Relaxed structures from a DFT study of the gas-phase ligand exchange MoF6 + Al(C2H5)3 → Mo(C2H5)F5 + Al(C2H5)2F

They can include metastable forms and fragments. Learned potentials proposed many of the starting structures.

The products' complex (1 Al, 6 C, 6 F, 15 H and 1 Mo atoms, singlet), relaxed in ωB97X-D3(BJ):
29
pbc="F F F"
Mo -2.045 -0.446 -1.406
F -3.774 -0.657 -2.008
F -1.769 -1.471 -2.884
F -2.73 1.206 -1.079
F -2.392 -1.507 0.044
F -0.226 -1.539 -1.08
F -0.863 0.367 0.177
Al 0.476 -0.837 0.434
C -0.631 0.762 -2.462
H -1.383 0.913 -3.267
H 0.154 0.088 -2.824
C -0.117 2.065 -1.904
H 0.381 2.616 -2.72
H 0.627 1.901 -1.116
H -0.923 2.693 -1.505
C 2.211 -0.028 0.05
H 2.975 -0.823 0.13
H 2.287 0.341 -0.989
C 2.549 1.099 1.043
H 1.838 1.941 0.965
H 2.502 0.745 2.087
H 3.559 1.516 0.891
C 0.128 -1.896 2.032
H 1.092 -2.204 2.478
H -0.381 -2.834 1.745
C -0.717 -1.154 3.084
H -1.703 -0.873 2.682
H -0.23 -0.221 3.416
H -0.894 -1.763 3.987

The reactants' complex (1 Al, 6 C, 6 F, 15 H and 1 Mo atoms, singlet), relaxed in ωB97X-D3(BJ):
29
pbc="F F F"
Mo 1.062 0.659 2.644
F -0.135 1.815 3.362
F -0.002 -0.729 3.112
F 0.139 0.771 1.035
F 2.081 2.06 2.115
F 1.953 0.548 4.209
F 2.225 -0.483 1.859
Al -0.363 -0.214 -0.908
C 1.501 -0.18 -1.536
H 2.135 -0.794 -0.871
H 1.536 -0.704 -2.511
C 2.097 1.228 -1.69
H 3.134 1.219 -2.067
H 2.112 1.775 -0.731
H 1.504 1.843 -2.388
C -1.623 1.19 -1.454
H -1.904 1.026 -2.512
H -1.113 2.171 -1.447
C -2.89 1.246 -0.586
H -2.649 1.444 0.473
H -3.598 2.032 -0.904
H -3.438 0.289 -0.608
C -1.072 -1.853 -0.079
H -1.677 -1.586 0.808
H -1.806 -2.29 -0.784
C -0.021 -2.91 0.292
H -0.463 -3.821 0.733
H 0.561 -3.226 -0.59
H 0.711 -2.525 1.021
